Relaxed point defects in SrFSGe (R-3m)

Each is one defect in a periodic cell, named by the atoms that it adds and removes. Nearby atoms may have rearranged, and its site needn't be the most stable one. Unless it was free, the lattice is the bulk crystal's, which may come from another functional.

One interstitial F atom (F15Ge14S14Sr14, charge +1), loosely relaxed in r2SCAN:
57
Lattice="-10.5043 -3.6388 0 -8.4034 7.2776 0 -2.1009 -1.2129 -11.7747" pbc="T T T"
F -12.621 -0.1 -10.971
F -16.903 -0.01 -10.953
F -8.446 -0.002 -10.996
F -14.764 3.607 -10.997
F -10.625 -3.7 -10.894
F -4.146 -0.09 -10.88
F -10.537 3.771 -10.885
Sr -8.473 -2.45 -10.145
Sr -14.725 1.117 -10.142
Sr -18.912 1.228 -10.055
Sr -6.366 1.184 -10.102
Sr -10.529 1.255 -10.138
Sr -12.743 4.777 -10.086
Sr -12.613 -2.444 -10.046
S -14.755 -1.314 -8.456
S -6.455 -1.216 -8.473
S -10.487 -1.096 -8.51
S -12.667 2.292 -8.471
S -16.691 2.4 -8.508
S -8.464 2.458 -8.449
F -11.749 5.344 -7.988
S -11.458 -4.188 -7.426
Ge -6.333 -1.184 -6.257
Ge -10.39 -0.988 -6.296
Ge -12.552 2.358 -6.252
Ge -16.551 2.481 -6.296
Ge -11 5.774 -6.324
Ge -14.666 -1.198 -6.235
Ge -8.282 2.526 -6.232
Ge -10.086 -3.369 -5.685
Ge -12.602 -0.027 -5.529
Ge -4.349 0.049 -5.496
Ge -8.353 0.13 -5.535
Ge -10.493 3.491 -5.506
Ge -14.573 3.684 -5.549
Ge -6.233 3.725 -5.531
S -10.781 -3.784 -3.619
S -12.662 -0.059 -3.31
S -8.488 -0.058 -3.32
S -4.301 -0.038 -3.287
S -14.813 3.586 -3.336
S -10.587 3.581 -3.298
S -6.376 3.616 -3.314
Sr -8.544 -2.506 -1.721
Sr -14.765 1.164 -1.675
Sr -10.563 1.159 -1.674
Sr -6.391 1.182 -1.684
Sr -2.157 1.158 -1.663
Sr -12.708 4.796 -1.69
Sr -8.473 4.854 -1.686
F -10.563 -1.3 -0.818
F -6.459 -1.289 -0.842
F -16.887 2.419 -0.822
F -12.66 2.358 -0.836
F -4.206 2.374 -0.801
F -8.467 2.475 -0.827
F -10.563 6.029 -0.844

One interstitial F atom (F15Ge14S14Sr14, charge +2, atomic moments summing to 0.6 μB), relaxed in r2SCAN:
57
Lattice="-10.5043 -3.6388 0 -8.4034 7.2776 0 -2.1009 -1.2129 -11.7747" pbc="T T T"
F -10.493 -3.63 -10.956
F -16.806 0.005 -10.961
F -8.391 0.008 -10.955
F -14.704 3.647 -10.969
F -12.61 0.004 -10.949
F -4.2 0.004 -10.926
F -10.502 3.637 -10.93
Sr -14.714 1.223 -10.154
Sr -12.597 -2.418 -10.117
Sr -8.397 -2.425 -10.145
Sr -18.899 1.219 -10.13
Sr -10.499 1.206 -10.122
Sr -6.295 1.221 -10.137
Sr -12.6 4.846 -10.101
S -14.703 -1.191 -8.465
S -10.482 -1.218 -8.469
S -16.794 2.432 -8.466
S -12.612 2.389 -8.456
S -8.389 2.431 -8.457
S -10.469 6.079 -8.459
S -6.308 -1.197 -8.446
Ge -10.485 -1.254 -6.271
Ge -6.248 -1.252 -6.258
Ge -14.757 -1.142 -6.277
Ge -12.689 2.333 -6.265
Ge -16.839 2.415 -6.272
Ge -8.388 2.414 -6.265
Ge -10.448 6.132 -6.263
F -12.616 4.855 -5.856
Ge -10.463 -3.621 -5.514
Ge -12.554 -0.076 -5.506
Ge -8.427 0.031 -5.516
Ge -4.113 0.08 -5.519
Ge -14.743 3.582 -5.521
Ge -10.576 3.695 -5.523
Ge -6.316 3.684 -5.512
S -10.518 -3.638 -3.318
S -12.61 -0.016 -3.318
S -8.419 0.003 -3.325
S -4.197 0.047 -3.328
S -14.746 3.628 -3.326
S -10.498 3.629 -3.335
S -6.325 3.651 -3.315
Sr -8.414 -2.424 -1.657
Sr -14.714 1.211 -1.668
Sr -6.31 1.228 -1.662
Sr -12.612 4.864 -1.686
Sr -10.513 1.212 -1.647
Sr -2.093 1.209 -1.631
Sr -8.411 4.858 -1.643
F -6.306 -1.204 -0.857
F -12.608 2.428 -0.858
F -10.508 -1.211 -0.824
F -16.817 2.424 -0.832
F -8.417 2.427 -0.83
F -4.197 2.427 -0.837
F -10.507 6.063 -0.817

Sr in place of one Ge atom (F14Ge13S14Sr15, charge +2), loosely relaxed in r2SCAN:
56
Lattice="-10.5043 -3.6388 0 -8.4034 7.2776 0 -2.1009 -1.2129 -11.7747" pbc="T T T"
F -12.636 -0.021 -11.058
F -16.842 -0.019 -11.008
F -8.451 -0.049 -11.036
F -14.702 3.629 -11.033
F -10.641 -3.71 -10.864
F -4.06 -0.108 -10.869
F -10.527 3.631 -10.922
Sr -12.623 -2.342 -10.163
Sr -10.531 1.129 -10.151
Sr -6.295 1.147 -10.161
Sr -14.792 1.207 -10.224
Sr -8.391 -2.451 -10.131
Sr -12.615 4.726 -10.06
Sr -18.953 1.134 -10.032
S -12.703 2.225 -8.562
S -8.368 2.268 -8.571
S -10.522 -1.348 -8.464
S -6.298 -1.252 -8.511
S -14.74 -1.213 -8.534
S -16.856 2.421 -8.49
S -10.666 5.154 -7.547
Ge -12.659 2.324 -6.354
Ge -8.321 2.457 -6.368
Ge -6.55 -1.318 -6.308
Ge -14.743 -1.151 -6.329
Ge -16.799 2.426 -6.27
Ge -10.553 -1.131 -6.249
Ge -10.533 3.471 -5.986
Ge -12.666 -0.008 -5.553
Ge -8.501 0.134 -5.621
Ge -4.805 0.222 -5.561
Ge -14.687 3.561 -5.594
Ge -6.346 3.687 -5.556
Sr -1.682 -0.48 -5.321
Ge -9.162 -2.805 -4.904
S -10.46 4.153 -3.82
S -8.447 -0.083 -3.382
S -4.128 0.092 -3.447
S -14.741 3.595 -3.353
S -12.615 -0.036 -3.337
S -6.352 3.591 -3.346
S -10.446 -3.574 -3.149
Sr -10.509 1.278 -1.795
Sr -12.606 4.856 -1.784
Sr -14.74 1.183 -1.715
Sr -6.332 1.174 -1.722
Sr -8.384 4.85 -1.656
Sr -2.066 1.246 -1.567
Sr -8.367 -2.446 -1.543
F -12.569 2.466 -0.958
F -6.291 -1.243 -0.868
F -8.457 2.437 -0.907
F -10.52 6.029 -0.877
F -10.498 -1.115 -0.836
F -16.815 2.39 -0.772
F -4.185 2.359 -0.848

Sr in place of one Ge atom (F14Ge13S14Sr15, charge +4), relaxed in r2SCAN:
56
Lattice="-10.5043 -3.6388 0 -8.4034 7.2776 0 -2.1009 -1.2129 -11.7747" pbc="T T T"
F -16.914 -0.019 -11.061
F -14.744 3.593 -11.057
F -12.68 -0.008 -11.03
F -10.575 3.676 -10.961
F -4.055 -0.109 -10.885
F -8.449 -0.037 -10.912
F -10.695 -3.705 -10.822
Sr -14.845 1.163 -10.255
Sr -18.976 1.099 -10.188
Sr -12.696 4.715 -10.226
Sr -8.403 -2.458 -10.079
Sr -12.633 -2.328 -10.107
Sr -10.573 1.132 -10.091
Sr -6.321 1.169 -10.119
S -6.257 -1.275 -8.473
S -14.753 -1.238 -8.492
S -12.793 2.233 -8.518
S -16.984 2.343 -8.549
S -8.432 2.338 -8.515
S -10.463 -1.377 -8.289
S -11.179 5.127 -7.321
Ge -5.05 -1.815 -6.711
Ge -16.401 2.459 -6.455
Ge -12.38 1.819 -6.376
Ge -8.175 2.755 -6.355
Ge -14.722 -1.306 -6.295
Ge -9.883 -1.045 -6.16
Ge -10.508 3.341 -5.855
Ge -14.233 3.314 -5.806
Ge -6.098 3.845 -5.557
Ge -12.341 -0.469 -5.452
Ge -5.394 0.26 -5.435
Ge -8.005 0.494 -5.399
Sr -2.108 -0.434 -5.147
Ge -8.942 -3.094 -4.948
S -15.232 3.928 -3.801
S -10.678 4.098 -3.747
S -4.378 0.106 -3.398
S -6.435 3.631 -3.381
S -10.458 -3.576 -3.346
S -8.498 0.05 -3.275
S -12.669 0.06 -3.329
Sr -14.844 1.235 -1.775
Sr -10.587 1.37 -1.753
Sr -12.792 4.911 -1.767
Sr -8.474 4.873 -1.711
Sr -6.399 1.269 -1.598
Sr -2.147 1.313 -1.575
Sr -8.527 -2.328 -1.487
F -12.763 2.516 -1.048
F -10.634 6.066 -0.979
F -16.868 2.479 -0.888
F -8.507 2.516 -0.852
F -6.409 -1.253 -0.802
F -10.568 -1.107 -0.811
F -4.223 2.436 -0.823

Sr in place of one Ge atom (F14Ge13S14Sr15, charge -2), loosely relaxed in r2SCAN:
56
Lattice="-10.5043 -3.6388 0 -8.4034 7.2776 0 -2.1009 -1.2129 -11.7747" pbc="T T T"
F -16.8 -0.008 -10.951
F -12.61 0.026 -10.976
F -8.392 -0.011 -10.996
F -14.725 3.617 -10.968
F -10.508 3.576 -10.952
F -10.484 -3.619 -10.948
F -4.254 0.017 -10.938
Sr -8.405 -2.435 -10.098
Sr -14.707 1.205 -10.102
Sr -10.51 1.197 -10.104
Sr -6.311 1.21 -10.081
Sr -12.619 -2.521 -9.955
Sr -18.987 1.256 -9.963
Sr -12.547 4.87 -9.977
S -10.48 -1.184 -8.462
S -6.351 -1.224 -8.458
S -14.745 -1.169 -8.439
S -16.755 2.423 -8.448
S -12.624 2.362 -8.449
S -8.398 2.382 -8.45
S -10.528 6.033 -8.405
Ge -6.334 -1.26 -6.199
Ge -14.945 -1.055 -6.197
Ge -10.442 -1 -6.213
Ge -12.514 2.178 -6.206
Ge -8.21 2.378 -6.207
Ge -16.632 2.708 -6.217
Ge -10.249 -3.331 -5.68
Ge -4.485 0.235 -5.665
Ge -10.423 3.212 -5.657
Ge -12.741 -0.156 -5.52
Ge -8.328 0.018 -5.527
Ge -14.472 3.61 -5.532
Ge -6.396 3.951 -5.539
Sr -10.494 6.021 -5.28
S -10.548 -3.663 -3.338
S -12.632 -0.016 -3.274
S -8.423 -0.017 -3.285
S -4.175 -0.043 -3.33
S -14.731 3.624 -3.285
S -10.521 3.639 -3.326
S -6.315 3.639 -3.301
Sr -8.462 -2.457 -1.669
Sr -10.513 1.218 -1.675
Sr -6.276 1.178 -1.716
Sr -12.613 4.835 -1.662
Sr -8.413 4.845 -1.654
Sr -14.739 1.212 -1.642
Sr -2.103 1.196 -1.641
F -10.522 -1.237 -0.758
F -6.316 -1.233 -0.815
F -16.834 2.429 -0.76
F -12.626 2.399 -0.815
F -8.389 2.397 -0.822
F -4.226 2.426 -0.809
F -10.497 6.058 -0.779

Sr in place of one Ge atom (F14Ge13S14Sr15, charge +1, atomic moments summing to 0.5 μB), loosely relaxed in r2SCAN:
56
Lattice="-10.5043 -3.6388 0 -8.4034 7.2776 0 -2.1009 -1.2129 -11.7747" pbc="T T T"
F -12.635 -0.018 -11.057
F -8.439 -0.041 -11.054
F -16.836 -0.022 -11.01
F -14.699 3.634 -11.026
F -10.642 -3.703 -10.884
F -4.048 -0.114 -10.871
F -10.525 3.628 -10.92
Sr -12.618 -2.341 -10.158
Sr -14.793 1.198 -10.209
Sr -8.388 -2.441 -10.132
Sr -10.521 1.131 -10.149
Sr -6.277 1.142 -10.149
Sr -18.952 1.129 -10.026
Sr -12.61 4.729 -10.035
S -12.702 2.22 -8.564
S -8.349 2.254 -8.575
S -10.512 -1.333 -8.468
S -6.303 -1.257 -8.501
S -14.727 -1.219 -8.527
S -16.855 2.426 -8.503
S -10.572 5.099 -7.603
Ge -8.335 2.44 -6.361
Ge -6.553 -1.256 -6.275
Ge -14.836 -1.151 -6.301
Ge -12.725 2.33 -6.345
Ge -16.879 2.464 -6.27
Ge -10.616 -1.115 -6.239
Ge -10.555 3.419 -6.016
Ge -12.752 -0.009 -5.559
Ge -8.538 0.121 -5.62
Ge -4.648 0.134 -5.614
Ge -14.759 3.609 -5.599
Ge -6.374 3.723 -5.58
Sr -1.663 -0.595 -5.292
Ge -9.188 -2.77 -4.923
S -10.459 4.078 -3.815
S -8.434 -0.009 -3.369
S -4.095 0.08 -3.407
S -6.346 3.625 -3.354
S -12.604 -0.029 -3.333
S -14.709 3.593 -3.345
S -10.445 -3.595 -3.142
Sr -6.292 1.188 -1.759
Sr -10.511 1.291 -1.798
Sr -12.592 4.869 -1.786
Sr -14.731 1.191 -1.721
Sr -8.381 4.847 -1.652
Sr -8.359 -2.425 -1.579
Sr -2.064 1.242 -1.582
F -6.286 -1.237 -0.868
F -8.458 2.448 -0.896
F -12.567 2.471 -0.942
F -10.507 6.016 -0.852
F -10.499 -1.107 -0.834
F -16.811 2.392 -0.765
F -4.17 2.375 -0.834

Sr in place of one Ge atom (F14Ge13S14Sr15, charge +3, atomic moments summing to 0.6 μB), loosely relaxed in r2SCAN:
56
Lattice="-10.5043 -3.6388 0 -8.4034 7.2776 0 -2.1009 -1.2129 -11.7747" pbc="T T T"
F -16.911 -0.014 -11.068
F -12.686 0 -11.045
F -14.736 3.6 -11.048
F -10.568 3.691 -10.966
F -4.045 -0.114 -10.893
F -8.451 -0.039 -10.937
F -10.702 -3.71 -10.833
Sr -18.963 1.101 -10.19
Sr -14.843 1.161 -10.236
Sr -12.689 4.715 -10.212
Sr -8.403 -2.45 -10.067
Sr -12.631 -2.31 -10.109
Sr -10.575 1.132 -10.091
Sr -6.326 1.17 -10.108
S -16.979 2.349 -8.554
S -6.233 -1.276 -8.46
S -14.757 -1.246 -8.487
S -12.798 2.231 -8.511
S -8.442 2.346 -8.521
S -10.464 -1.367 -8.313
S -11.184 5.079 -7.334
Ge -5.044 -1.829 -6.671
Ge -12.395 1.768 -6.357
Ge -16.449 2.485 -6.429
Ge -14.798 -1.26 -6.265
Ge -8.203 2.714 -6.334
Ge -9.905 -0.918 -6.169
Ge -14.248 3.276 -5.809
Ge -10.523 3.305 -5.844
Ge -6.175 3.852 -5.585
Ge -12.409 -0.556 -5.464
Ge -5.373 0.269 -5.402
Ge -7.927 0.44 -5.426
Sr -2.086 -0.444 -5.175
Ge -8.921 -2.993 -4.97
S -15.22 3.908 -3.779
S -10.68 4.094 -3.733
S -10.444 -3.559 -3.352
S -4.316 0.112 -3.37
S -6.431 3.631 -3.383
S -8.497 0.04 -3.287
S -12.676 0.073 -3.331
Sr -14.839 1.232 -1.787
Sr -10.583 1.364 -1.776
Sr -12.782 4.912 -1.763
Sr -8.467 4.884 -1.73
Sr -6.396 1.264 -1.628
Sr -2.131 1.319 -1.579
Sr -8.522 -2.329 -1.504
F -12.756 2.524 -1.033
F -10.626 6.061 -0.963
F -16.862 2.476 -0.888
F -8.506 2.525 -0.852
F -6.402 -1.262 -0.8
F -10.554 -1.105 -0.812
F -4.221 2.431 -0.812

Sr in place of one Ge atom (F14Ge13S14Sr15, charge -1, atomic moments summing to 0.6 μB), loosely relaxed in r2SCAN:
56
Lattice="-10.5043 -3.6388 0 -8.4034 7.2776 0 -2.1009 -1.2129 -11.7747" pbc="T T T"
F -10.524 -3.658 -10.976
F -4.359 -0.011 -11.023
F -10.587 3.442 -11.018
F -16.884 -0.06 -10.914
F -8.503 -0.079 -10.891
F -12.705 -0.047 -10.905
F -14.835 3.567 -10.915
Sr -12.738 -2.531 -10.158
Sr -8.49 -2.485 -10.054
Sr -8.559 4.75 -10.143
Sr -12.697 4.765 -10.126
Sr -10.609 1.09 -10.025
Sr -6.392 1.149 -10.047
Sr -14.84 1.168 -9.998
S -10.648 5.971 -8.731
S -14.777 -1.284 -8.434
S -6.383 -1.299 -8.434
S -8.502 2.348 -8.431
S -12.687 2.356 -8.421
S -10.662 -1.463 -8.314
S -17.071 2.396 -8.349
Sr -11.414 -4.08 -6.548
Ge -14.606 -1.187 -6.188
Ge -6.212 -1.111 -6.193
Ge -12.346 2.553 -6.192
Ge -8.367 2.665 -6.192
Ge -10.361 -0.898 -6.127
Ge -16.554 2.51 -6.137
Ge -8.239 0.272 -5.561
Ge -4.022 -0.036 -5.535
Ge -12.57 0.153 -5.498
Ge -14.482 3.726 -5.537
Ge -6.196 3.716 -5.519
Ge -10.451 4.03 -5.489
Ge -9.149 -2.764 -4.814
S -10.67 -3.752 -3.409
S -12.694 -0.058 -3.262
S -8.527 -0.05 -3.326
S -4.321 -0.094 -3.278
S -14.736 3.506 -3.287
S -10.596 3.532 -3.254
S -6.378 3.541 -3.284
Sr -8.465 -2.504 -1.653
Sr -2.204 1.143 -1.701
Sr -8.494 4.758 -1.698
Sr -14.785 1.126 -1.637
Sr -6.397 1.132 -1.64
Sr -10.601 1.163 -1.627
Sr -12.678 4.766 -1.646
F -10.557 -1.288 -0.853
F -6.386 -1.274 -0.787
F -8.479 2.291 -0.767
F -16.889 2.369 -0.84
F -4.335 2.364 -0.776
F -10.567 6.004 -0.83
F -12.696 2.356 -0.723

Sr in place of one S atom (F14Ge14S13Sr15, charge +2), loosely relaxed in r2SCAN:
56
Lattice="-10.5043 -3.6388 0 -8.4034 7.2776 0 -2.1009 -1.2129 -11.7747" pbc="T T T"
F -16.704 -0.093 -11.054
F -4.209 -0.099 -10.957
F -14.828 3.521 -11.015
F -10.53 -3.718 -10.944
F -12.584 -0.176 -10.897
F -8.399 -0.091 -10.911
F -10.509 4.524 -10.528
Sr -18.57 1.219 -10.351
Sr -12.957 4.833 -10.34
Sr -12.645 -2.583 -10.099
Sr -8.416 -2.502 -10.077
Sr -14.68 1.085 -10.132
Sr -6.28 1.156 -10.14
Sr -10.5 0.843 -10.006
S -14.695 -1.318 -8.463
S -16.787 2.332 -8.458
S -12.634 2.395 -8.514
S -8.368 2.399 -8.528
S -10.543 -1.501 -8.404
S -6.291 -1.233 -8.449
Sr -10.507 4.121 -8.172
Ge -2.061 -0.786 -6.463
Ge -14.675 -1.063 -6.238
Ge -10.437 -1.077 -6.199
Ge -6.225 -1.058 -6.209
Ge -16.819 2.583 -6.227
Ge -12.613 2.572 -6.177
Ge -8.326 2.571 -6.192
Ge -12.578 0.12 -5.568
Ge -14.752 3.787 -5.563
Ge -10.538 -3.462 -5.486
Ge -8.363 0.131 -5.537
Ge -4.167 0.175 -5.498
Ge -6.273 3.802 -5.54
Ge -10.495 3.973 -5.326
S -12.544 -0.068 -3.352
S -10.493 -3.688 -3.28
S -8.422 0.013 -3.311
S -4.248 -0.05 -3.289
S -14.77 3.567 -3.349
S -6.363 3.562 -3.326
S -10.501 3.569 -3.202
Sr -14.672 1.105 -1.807
Sr -8.416 -2.422 -1.715
Sr -6.307 1.178 -1.659
Sr -2.112 1.161 -1.728
Sr -12.706 4.772 -1.743
Sr -8.387 4.854 -1.688
Sr -10.516 1.133 -1.631
F -16.747 2.334 -0.914
F -10.572 5.967 -0.9
F -10.522 -1.265 -0.782
F -6.349 -1.247 -0.798
F -12.582 2.349 -0.838
F -4.204 2.358 -0.832
F -8.419 2.559 -0.621

Sr in place of one S atom (F14Ge14S13Sr15, charge +4), loosely relaxed in r2SCAN:
56
Lattice="-10.5043 -3.6388 0 -8.4034 7.2776 0 -2.1009 -1.2129 -11.7747" pbc="T T T"
F -16.74 -0.035 -11.148
F -10.419 3.494 -11.087
F -4.286 0.041 -10.978
F -14.621 3.688 -10.964
F -12.67 -0.081 -10.921
F -8.376 0.014 -10.894
Sr -18.816 0.972 -10.662
Sr -12.434 4.873 -10.292
Sr -12.806 -2.413 -10.121
Sr -10.547 1.073 -10.099
Sr -14.673 1.245 -10.14
Sr -6.341 1.275 -10.131
Sr -8.13 -2.312 -10.026
F -10.169 6.069 -9.778
S -16.984 2.385 -8.629
S -10.524 -1.487 -8.547
S -5.958 -1.124 -8.483
S -12.517 2.542 -8.508
S -8.531 2.613 -8.498
S -14.775 -1.182 -8.427
Sr -9.16 5.373 -7.748
Ge -10.359 -0.888 -6.382
Ge -16.593 2.658 -6.363
Ge -6.086 -0.977 -6.28
Ge -12.45 2.666 -6.295
Ge -14.559 -0.917 -6.237
Ge -8.208 2.609 -6.243
Ge -10.264 -3.255 -5.699
Ge -12.477 0.244 -5.587
Ge -8.25 0.196 -5.649
Ge -14.531 3.892 -5.643
Ge -6.182 3.871 -5.567
Ge -1.944 -0.803 -5.26
Ge -4.199 0.359 -5.335
Ge -10.407 3.782 -5.343
S -10.983 -3.865 -3.572
S -8.457 0.073 -3.453
S -14.762 3.583 -3.47
S -12.512 -0.158 -3.404
S -6.367 3.613 -3.377
S -4.416 -0.047 -3.167
S -10.691 3.448 -3.219
Sr -8.526 -2.424 -2.087
Sr -14.623 1.134 -1.896
Sr -8.511 4.695 -1.758
Sr -10.54 1.079 -1.626
Sr -6.433 1.228 -1.623
Sr -2.255 1.199 -1.64
Sr -12.734 4.771 -1.643
F -16.933 2.566 -1.151
F -12.609 2.391 -0.852
F -4.287 2.436 -0.864
F -10.503 6.046 -0.927
F -10.416 -1.392 -0.803
F -8.493 2.328 -0.807
F -6.695 -1.448 -0.65

Sr in place of one S atom (F14Ge14S13Sr15, charge -2), loosely relaxed in r2SCAN:
56
Lattice="-10.5043 -3.6388 0 -8.4034 7.2776 0 -2.1009 -1.2129 -11.7747" pbc="T T T"
F -10.491 3.585 -11.175
F -10.403 -3.608 -11.069
F -16.856 0.04 -11.071
F -8.431 0.072 -10.968
F -4.326 0.05 -11.026
F -14.738 3.663 -11.011
F -12.66 0.002 -10.92
Sr -18.951 1.233 -10.53
Sr -12.574 4.929 -10.184
Sr -12.692 -2.491 -10.101
Sr -8.395 -2.391 -10.118
Sr -10.559 1.208 -10.132
Sr -14.78 1.25 -10.077
Sr -6.371 1.295 -10.105
S -10.542 -1.26 -8.499
S -14.739 -1.195 -8.508
S -6.308 -1.167 -8.525
S -17.08 2.423 -8.484
S -12.626 2.508 -8.52
S -8.542 2.689 -8.496
Sr -9.394 5.502 -7.411
Ge -6.174 -1.246 -6.26
Ge -12.714 2.298 -6.257
Ge -14.739 -1.506 -6.213
Ge -10.457 -0.984 -6.24
Ge -8.342 2.44 -6.198
Ge -16.922 2.565 -6.146
Ge -3.896 -0.342 -5.724
Ge -14.758 3.648 -5.657
Ge -6.246 3.716 -5.655
Ge -12.705 -0.1 -5.635
Ge -8.276 0.033 -5.613
Ge -10.557 -3.329 -5.494
Ge -10.581 3.343 -5.537
Ge -10.294 5.676 -4.57
S -12.593 0.003 -3.375
S -8.423 0.101 -3.365
S -4.304 0.159 -3.406
S -14.692 3.699 -3.397
S -6.342 3.683 -3.38
S -10.706 3.334 -3.271
S -10.401 -3.361 -3.244
Sr -8.504 4.886 -1.92
Sr -14.689 1.238 -1.825
Sr -12.622 4.947 -1.768
Sr -8.312 -2.303 -1.749
Sr -2.174 1.237 -1.735
Sr -6.318 1.298 -1.732
Sr -10.544 1.112 -1.603
F -16.796 2.463 -1.085
F -10.55 6.078 -0.888
F -10.526 -1.213 -0.766
F -6.258 -1.114 -0.849
F -12.655 2.418 -0.787
F -8.463 2.37 -0.842
F -4.246 2.492 -0.837

Sr in place of one S atom (F14Ge14S13Sr15, charge -1, atomic moments summing to 0.2 μB), loosely relaxed in r2SCAN:
56
Lattice="-10.5043 -3.6388 0 -8.4034 7.2776 0 -2.1009 -1.2129 -11.7747" pbc="T T T"
F -10.459 -3.627 -11.061
F -16.837 0.035 -11.076
F -10.494 3.667 -11.141
F -4.252 0.015 -11.013
F -14.728 3.675 -11.008
F -12.65 -0.005 -10.924
F -8.432 0.073 -10.938
Sr -18.889 1.214 -10.547
Sr -12.616 4.894 -10.239
Sr -12.666 -2.429 -10.137
Sr -8.391 -2.382 -10.106
Sr -14.762 1.246 -10.072
Sr -10.553 1.213 -10.116
Sr -6.355 1.284 -10.098
S -10.54 -1.273 -8.499
S -14.715 -1.222 -8.51
S -6.243 -1.175 -8.512
S -17.086 2.422 -8.492
S -12.605 2.546 -8.521
S -8.539 2.702 -8.506
Sr -9.365 5.46 -7.407
Ge -12.736 2.253 -6.266
Ge -14.761 -1.51 -6.213
Ge -6.192 -1.263 -6.244
Ge -10.45 -0.98 -6.241
Ge -8.333 2.449 -6.204
Ge -16.913 2.568 -6.16
Ge -3.954 -0.337 -5.592
Ge -12.71 -0.138 -5.635
Ge -8.273 0.036 -5.613
Ge -10.613 3.302 -5.561
Ge -14.757 3.628 -5.648
Ge -6.248 3.728 -5.648
Ge -10.553 -3.326 -5.525
Ge -10.288 5.633 -4.61
S -12.584 0.017 -3.382
S -8.425 0.114 -3.37
S -4.336 0.182 -3.367
S -14.706 3.695 -3.397
S -6.343 3.679 -3.38
S -10.435 -3.381 -3.273
S -10.707 3.378 -3.295
Sr -8.492 4.886 -1.916
Sr -8.336 -2.301 -1.768
Sr -14.682 1.229 -1.838
Sr -12.648 4.943 -1.769
Sr -6.346 1.31 -1.7
Sr -2.171 1.256 -1.743
Sr -10.546 1.143 -1.621
F -16.799 2.462 -1.093
F -10.555 6.075 -0.91
F -10.526 -1.194 -0.789
F -6.286 -1.123 -0.831
F -12.646 2.433 -0.786
F -8.472 2.423 -0.824
F -4.235 2.475 -0.818

Sr in place of one F atom (F13Ge14S14Sr15, charge +1, atomic moments summing to 0.8 μB), relaxed in r2SCAN:
56
Lattice="-10.5043 -3.6388 0 -8.4034 7.2776 0 -2.1009 -1.2129 -11.7747" pbc="T T T"
F -14.69 3.635 -10.952
F -10.534 3.638 -10.954
F -10.472 -3.612 -10.895
F -16.787 -0.021 -10.925
F -12.596 0.008 -10.891
F -8.418 0.005 -10.873
F -4.241 -0.028 -10.948
Sr -12.588 -2.382 -10.063
Sr -18.836 1.191 -10.091
Sr -12.659 4.825 -10.086
Sr -8.409 -2.411 -10.011
Sr -14.703 1.182 -10.041
Sr -10.515 1.226 -10.009
Sr -6.323 1.206 -10.029
S -10.494 6.045 -8.696
S -14.698 -1.239 -8.441
S -10.507 -1.196 -8.423
S -6.285 -1.226 -8.427
S -16.791 2.414 -8.447
S -8.402 2.44 -8.431
S -12.631 2.452 -8.44
Ge -10.49 6.06 -6.54
Ge -6.31 -1.236 -6.201
Ge -14.767 -1.11 -6.219
Ge -10.471 -1.124 -6.2
Ge -12.581 2.348 -6.216
Ge -8.287 2.351 -6.206
Ge -16.734 2.514 -6.224
Ge -10.38 -3.506 -5.605
Ge -4.356 0.142 -5.587
Ge -10.447 3.429 -5.601
Ge -12.647 -0.024 -5.514
Ge -8.366 -0.023 -5.47
Ge -14.636 3.64 -5.506
Ge -6.334 3.741 -5.519
Sr -10.507 6.058 -3.83
S -10.346 -3.521 -3.284
S -12.596 0.058 -3.284
S -4.397 0.065 -3.255
S -10.527 3.433 -3.265
S -14.811 3.595 -3.28
S -6.266 3.576 -3.288
S -8.407 0 -3.242
Sr -8.377 -2.385 -1.566
Sr -14.711 1.192 -1.645
Sr -10.492 1.162 -1.57
Sr -6.361 1.218 -1.553
Sr -2.141 1.431 -1.573
Sr -12.819 4.704 -1.585
Sr -8.209 4.737 -1.578
F -10.522 -1.207 -0.752
F -16.772 2.412 -0.777
F -12.634 2.377 -0.758
F -4.24 2.448 -0.755
F -6.316 -1.223 -0.733
F -8.403 2.412 -0.732

Sr in place of one F atom (F13Ge14S14Sr15, charge +3), loosely relaxed in r2SCAN:
56
Lattice="-10.5043 -3.6388 0 -8.4034 7.2776 0 -2.1009 -1.2129 -11.7747" pbc="T T T"
F -4.247 -0.193 -11.067
F -14.578 3.706 -11.071
F -10.677 3.742 -11.08
F -10.485 -3.618 -10.878
F -16.782 -0.026 -10.898
F -12.579 0.012 -10.872
F -8.418 -0.005 -10.849
Sr -12.564 -2.383 -10.07
Sr -18.827 1.204 -10.107
Sr -8.399 -2.407 -10.012
Sr -14.689 1.162 -10.039
Sr -10.519 1.227 -10.009
Sr -6.333 1.199 -10.027
Sr -12.673 4.824 -9.979
S -10.471 6.049 -8.64
S -14.679 -1.283 -8.443
S -10.499 -1.205 -8.406
S -6.311 -1.208 -8.385
S -16.782 2.411 -8.444
S -12.633 2.43 -8.417
S -8.419 2.468 -8.431
Ge -10.479 6.076 -6.518
Ge -14.704 -1.151 -6.234
Ge -6.356 -1.224 -6.175
Ge -10.479 -1.12 -6.199
Ge -16.713 2.426 -6.234
Ge -12.621 2.382 -6.209
Ge -8.318 2.399 -6.22
Ge -10.373 -3.537 -5.599
Ge -4.366 0.089 -5.567
Ge -10.495 3.474 -5.59
Ge -12.629 -0.003 -5.504
Ge -14.702 3.642 -5.499
Ge -6.303 3.654 -5.525
Ge -8.421 0.019 -5.44
Sr -10.498 6.07 -3.827
S -10.37 -3.514 -3.252
S -12.562 0.208 -3.294
S -14.954 3.543 -3.296
S -6.138 3.471 -3.315
S -8.404 0.017 -3.228
S -4.372 0.056 -3.217
S -10.498 3.467 -3.242
Sr -12.939 4.626 -1.656
Sr -8.068 4.68 -1.657
Sr -12.647 -2.061 -1.64
Sr -14.703 1.19 -1.608
Sr -8.414 -2.358 -1.538
Sr -10.454 1.197 -1.537
Sr -6.353 1.177 -1.512
F -10.539 -1.168 -0.757
F -16.75 2.406 -0.785
F -12.635 2.375 -0.758
F -4.239 2.458 -0.753
F -6.33 -1.25 -0.741
F -8.358 2.431 -0.734
